Relaxed surfaces of RhIrSe3 (Pca21)

Miller indices refer to the conventional cell with roughly a = 6.3 Å, b = 8.9 Å, c = 6.4 Å. A slab's termination, or an adsorbate's site, needn't be the most stable one. Unless it was free, the lattice is the bulk crystal's, which may come from another functional.

A (010) slab (8 Ir, 8 Rh and 24 Se atoms), relaxed in r2SCAN+rVV10:
40
Lattice="6.315 0 0 0 6.4494 0 0 0 30.4173" pbc="T T F"
Se 4.036 0.663 7.152
Se 5.436 3.887 7.152
Rh 3.271 2.924 7.696
Rh 6.201 6.149 7.696
Se 1.242 1.586 8.451
Se 1.916 4.811 8.451
Ir 3.167 0.229 9.496
Ir 6.306 3.454 9.496
Se 4.066 2.538 9.913
Se 5.407 5.763 9.913
Se 0.887 2.567 11.616
Se 2.27 5.791 11.616
Ir 0.015 0.236 12.012
Ir 3.142 3.461 12.012
Se 4.446 1.631 12.988
Se 5.027 4.856 12.988
Rh 0.014 3.036 13.933
Rh 3.143 6.261 13.933
Se 0.89 0.713 14.323
Se 2.267 3.938 14.323
Se 4.048 0.713 16.094
Se 5.425 3.938 16.094
Rh 3.172 3.036 16.484
Rh 6.301 6.261 16.484
Se 1.288 1.631 17.43
Se 1.869 4.856 17.43
Ir 3.173 0.236 18.406
Ir 6.3 3.461 18.406
Se 4.045 2.567 18.801
Se 5.428 5.791 18.801
Se 0.908 2.538 20.505
Se 2.249 5.763 20.505
Ir 0.009 0.229 20.922
Ir 3.148 3.454 20.922
Se 4.399 1.586 21.966
Se 5.073 4.811 21.966
Rh 0.114 2.924 22.721
Rh 3.044 6.149 22.721
Se 0.879 0.663 23.265
Se 2.279 3.887 23.265
